Relaxed crystal structures

NbVO5 (Pc), relaxed in r2SCAN:
{"group": "Pc", "cell": {"a": 3.924, "b": 7.108, "c": 5.927, "beta": 90.67}, "sites": [["Nb", "2a", 0.05, 0.8712, 0.275], ["V", "2a", 0.9209, 0.6274, 0.7303], ["O", "2a", -0.0069, 0.7536, 0.9872], ["O", "2a", 0.9975, 0.8822, 0.6081], ["O", "2a", 0.0064, 0.5917, 0.3953], ["O", "2a", 0.5058, 0.8918, 0.287], ["O", "2a", 0.5167, 0.6141, 0.7104]]}

NbVO5 (Cm), relaxed in r2SCAN:
{"group": "Cm", "cell": {"a": 12.279, "b": 3.703, "c": 4.037, "beta": 90.78}, "sites": [["Nb", "2a", 0.152, 0, 0.065], ["V", "2a", 0.8576, 0, 0.8908], ["O", "2a", -0.0033, 0, 0.9879], ["O", "2a", 0.326, 0, 0.9803], ["O", "2a", 0.6949, 0, -0.01], ["O", "2a", 0.1495, 0, 0.5024], ["O", "2a", 0.8549, 0, 0.4986]]}

NbVO5 (C2/m), relaxed in r2SCAN:
{"group": "C2/m", "cell": {"a": 14.591, "b": 3.755, "c": 6.082, "beta": 100.05}, "sites": [["Nb", "4i", 0.9198, 0, 0.2181], ["V", "4i", 0.3031, 0, 0.8313], ["O", "2a", 0, 0, 0], ["O", "2c", 0, 0, 0.5], ["O", "4i", 0.3817, 0, 0.6831], ["O", "4i", 0.1985, 0, 0.6513], ["O", "4i", 0.3936, 0, 0.1505], ["O", "4i", 0.8051, 0, 0.9262]]}

NbVO5 (Cm), relaxed in r2SCAN:
{"group": "Cm", "cell": {"a": 9.567, "b": 3.691, "c": 6.458, "beta": 131.46}, "sites": [["Nb", "2a", 0, 0, 0], ["V", "2a", 0.8779, 0, 0.328], ["O", "2a", 0.575, 0, 0.1034], ["O", "2a", 0.3065, 0, 0.2711], ["O", "2a", 0.0891, 0, 0.4525], ["O", "2a", 0.7909, 0, 0.9615], ["O", "2a", 0.9164, 0, 0.6509]]}

NbVO5 (I-4), relaxed in r2SCAN:
{"group": "I-4", "cell": {"a": 8.928, "c": 10.043}, "sites": [["Nb", "8g", 0.2032, 0.4354, 0.0165], ["V", "8g", 0.8263, 0.0902, 0.2211], ["O", "4e", 0, 0, 0.2116], ["O", "4f", 0, 0.5, 0.0421], ["O", "8g", 0.2411, 0.352, 0.1943], ["O", "8g", 0.7609, 0.1106, 0.0666], ["O", "8g", 0.2099, 0.485, 0.8127], ["O", "8g", 0.81, 0.106, 0.5347]]}

NbVO5 (P42/m), relaxed in r2SCAN:
{"group": "P4_2/m", "cell": {"a": 9.56, "c": 3.703}, "sites": [["Nb", "4j", 0.4338, 0.8002, 0], ["V", "4j", 0.0643, 0.6911, 0], ["O", "4j", 0.2394, 0.7411, 0], ["O", "4j", 0.9789, 0.8299, 0], ["O", "4j", 0.3707, 0.0594, 0], ["O", "4j", 0.5421, 0.6599, 0], ["O", "4j", 0.8753, 0.5621, 0]]}

NbVO5 (P42/m), relaxed in r2SCAN:
{"group": "P4_2/m", "cell": {"a": 9.728, "c": 3.683}, "sites": [["Nb", "4j", 0.4177, 0.2995, 0], ["V", "4j", 0.0587, 0.1816, 0], ["O", "4j", 0.2335, 0.2332, 0], ["O", "4j", 0.9757, 0.3186, 0], ["O", "4j", 0.8769, 0.058, 0], ["O", "4j", 0.5219, 0.1605, 0], ["O", "4j", 0.3755, 0.5685, 0]]}
